Hexagonal Rb5SeCl3 from first principles

Rb5SeCl3 was built from K5TeCl3 (P-62m; itself a randomly generated crystal) by replacing Te by Se, then replacing K by Rb.

Method
Structure relaxed by LDA in the program Quantum ESPRESSO. Also run on that structure: the hybrid HSE06@PBE (GPAW) and PBE+D3(BJ) (VASP). Relaxed separately: the machine-learned potential MACE-MPA-0+D3(BJ).

Computing times, on virtual CPUs of a shared server
Method | k-points | One run
LDA (Quantum ESPRESSO) | 3×3×6 | 2.5 min on 6 CPUs
PBE+D3(BJ) (VASP) | 3×3×6 | not given
HSE06@PBE (GPAW) | 2×2×3 | not given
MACE-MPA-0+D3(BJ) | n/a | under 1 s on 1 CPU
One run is the wall time to compute the 9-atom cell from scratch, at fixed geometry with those k-points, plus any analysis of its bands, orbitals and charges, which differs between methods.

A machine-learned potential finds that this structure, once disturbed, distorts and gains at least 137 meV per atom.

Structure
data_Rb5SeCl3
_symmetry_space_group_name_H-M 'P-62m'
_symmetry_Int_Tables_number 189
_cell_length_a 10.297
_cell_length_b 10.297
_cell_length_c 4.552
_cell_angle_alpha 90
_cell_angle_beta 90
_cell_angle_gamma 120
loop_
_atom_site_label
_atom_site_fract_x
_atom_site_fract_y
_atom_site_fract_z
Cl1 0 0.5518 0
Rb1 0 0.7749 0.5
Rb2 0.3333 0.6667 0
Se1 0 0 0

Stability
At 0 K, MACE-MPA-0+D3(BJ) finds almost no stiffness against one strain.

Properties
Band gap (eV): LDA gives 0.58, HSE06@PBE gives 1.63, PBE+D3(BJ) gives 0.74
Formation energy (eV/atom): LDA gives −1.539, MACE-MPA-0+D3(BJ) gives −1.537
Volume per atom (Å³): LDA gives 46.44, MACE-MPA-0+D3(BJ) gives 50.35
Harmonic-mean electron mass (m_e): PBE+D3(BJ) gives 0.480

In LDA the gap is direct; the valence edge is mainly Se p.